Relaxed crystal structures

Y3Zn7Ga4 (C2/m), relaxed in r2SCAN:
{"group": "C2/m", "cell": {"a": 15.62, "b": 4.21, "c": 9.422, "beta": 126.86}, "sites": [["Y", "2a", 0, 0, 0], ["Y", "4i", 0.3015, 0, 0.3013], ["Zn", "2c", 0, 0, 0.5], ["Zn", "4i", 0.1445, 0, 0.4225], ["Zn", "4i", 0.3434, 0, 0.9805], ["Zn", "4i", 0.4981, 0, 0.6914], ["Ga", "4i", 0.1402, 0, 0.86], ["Ga", "4i", 0.3451, 0, 0.7167]]}

Y3Zn7Ga4 (C2/m), relaxed in MS2:
{"group": "C2/m", "cell": {"a": 15.518, "b": 4.191, "c": 9.365, "beta": 126.94}, "sites": [["Y", "2a", 0, 0, 0], ["Y", "4i", 0.3023, 0, 0.303], ["Zn", "2c", 0, 0, 0.5], ["Zn", "4i", 0.1419, 0, 0.4204], ["Zn", "4i", 0.3433, 0, 0.9791], ["Zn", "4i", 0.4988, 0, 0.6935], ["Ga", "4i", 0.1409, 0, 0.8612], ["Ga", "4i", 0.3438, 0, 0.7139]]}
